Relaxed point defects in Rb3Hg2Cl2F5 (I4/mmm)

Each is one defect in a periodic cell, named by the atoms that it adds and removes. Nearby atoms may have rearranged, and its site needn't be the most stable one. Unless it was free, the lattice is the bulk crystal's, which may come from another functional.

Hg in place of one Cl atom (Cl9F25Hg11Rb15, charge -1), relaxed in r2SCAN:
60
Lattice="4.6639 9.3278 0 9.3278 -4.6639 0 -2.332 -2.332 -12.1133" pbc="T T T"
Rb 2.352 -2.348 -12.074
F 9.259 -0.154 -12.06
F 0.106 0.307 -12.061
F 4.352 -4.533 -12.042
F 4.693 0 -12.014
F 5.012 4.504 -12.041
F 6.986 -4.593 -10.181
F 0.01 -2.306 -10.203
F 2.365 4.667 -10.182
F 9.283 2.372 -10.144
F 4.671 -2.316 -9.938
Hg -0.005 0.008 -9.856
F 2.324 -0.018 -9.948
F 6.979 0.022 -9.932
Hg 9.327 0.008 -9.88
F 4.633 2.334 -9.913
Hg 4.68 4.669 -9.852
Hg 4.662 -4.631 -9.842
F 9.341 -2.34 -9.811
Hg 4.654 0.012 -9.788
F 7.001 4.699 -9.773
Rb 11.66 2.351 -8.598
Rb 2.342 -2.325 -8.077
Rb 7.016 -2.299 -8.098
Rb 2.322 2.326 -8.096
Rb 6.983 2.356 -8.096
Cl 9.427 0.118 -7.361
Cl -0.08 -0.102 -7.318
Cl 4.66 -0.009 -7.262
Cl 9.439 4.606 -7.301
Cl 4.547 4.774 -7.316
Hg 11.678 2.223 -5.328
Cl 7.006 2.298 -4.854
Cl 7.022 -2.365 -4.843
Cl 2.303 -2.336 -4.838
Cl 2.326 2.253 -4.846
Rb 4.671 -0.024 -4.021
Rb 9.295 -0.081 -3.931
Rb 0.025 0.015 -3.916
Rb 4.724 4.582 -3.936
Rb 9.296 4.668 -3.928
Hg 11.678 2.347 -2.415
F 2.38 4.479 -2.254
F 4.637 -2.288 -2.207
Hg 6.989 -2.284 -2.214
Hg 2.335 2.275 -2.221
Hg 6.96 2.312 -2.212
Hg 7.053 6.986 -2.212
F 6.983 -0.036 -2.111
F 4.701 2.228 -2.092
F 9.167 2.278 -2.098
F 6.986 4.64 -2.119
F 9.327 -2.364 -1.999
F 2.333 0.029 -1.972
F 11.651 4.85 -2.005
F 4.864 7.025 -1.954
Rb 13.874 4.609 -0.097
Rb 9.423 0.096 -0.017
Rb 9.345 4.591 -0.01
Rb 4.606 4.723 -0.016

Hg in place of one Rb atom (Cl10F25Hg11Rb14, charge +1), relaxed in r2SCAN:
60
Lattice="4.6639 9.3278 0 9.3278 -4.6639 0 -2.332 -2.332 -12.1133" pbc="T T T"
Rb -2.28 -2.301 -12.105
F 9.185 -0.623 -12.033
F 4.698 0.005 -12.03
F 7 -4.558 -10.281
F 0.152 -2.277 -10.308
F 9.202 2.286 -10.335
F 2.349 4.548 -10.293
Hg 4.682 -4.754 -9.965
Hg -0.045 0.016 -9.991
Hg 4.641 4.746 -9.962
F 4.633 -2.414 -9.93
Hg 4.675 -0.005 -9.851
Hg 9.393 -0.004 -9.907
F 2.254 0.059 -9.889
F 4.701 2.399 -9.915
F 7.083 -0.045 -9.785
F 6.987 4.659 -9.759
F 9.341 -2.359 -9.502
Rb 2.33 -2.322 -8.157
Rb 6.926 -2.384 -8.111
Rb 6.985 2.328 -8.132
Rb 2.417 2.359 -8.109
Cl -0.512 -0.511 -7.418
Cl 4.649 -0.021 -7.37
Cl 9.899 0.551 -7.407
Hg 11.691 2.36 -7.362
Cl 9.675 4.269 -7.431
Cl 4.313 5.062 -7.419
Cl 7.07 -2.363 -4.794
Cl 2.28 -2.317 -4.795
Cl 2.296 2.275 -4.789
Cl 7.003 2.345 -4.832
Cl 11.675 2.405 -4.701
Rb 4.685 -0.002 -4.026
Rb 9.331 0.033 -4.025
Rb 4.662 4.649 -4.036
Rb 9.307 4.677 -4.028
Rb 0.006 -0.009 -3.922
F 2.336 4.717 -2.372
F 4.673 -2.333 -2.288
Hg 7 -2.347 -2.277
Hg 2.334 2.354 -2.278
Hg 6.99 7.009 -2.279
Hg 7.003 2.337 -2.25
F 7.054 0.032 -2.145
F 4.696 2.278 -2.131
Hg 11.658 2.325 -2.066
F 9.325 2.405 -2.125
F 6.947 4.642 -2.137
F 9.308 -2.365 -2.015
F 2.316 0.021 -2.013
F 11.681 4.605 -2.001
F 4.654 7.031 -2.003
F 6.691 -2.229 -0.068
Rb 4.726 -0.036 -0.069
F 2.418 2.754 -0.1
F 7.289 6.897 -0.07
Rb 9.237 -0.016 -0.048
Rb 4.704 4.609 -0.038
Rb 9.238 4.729 -0.034
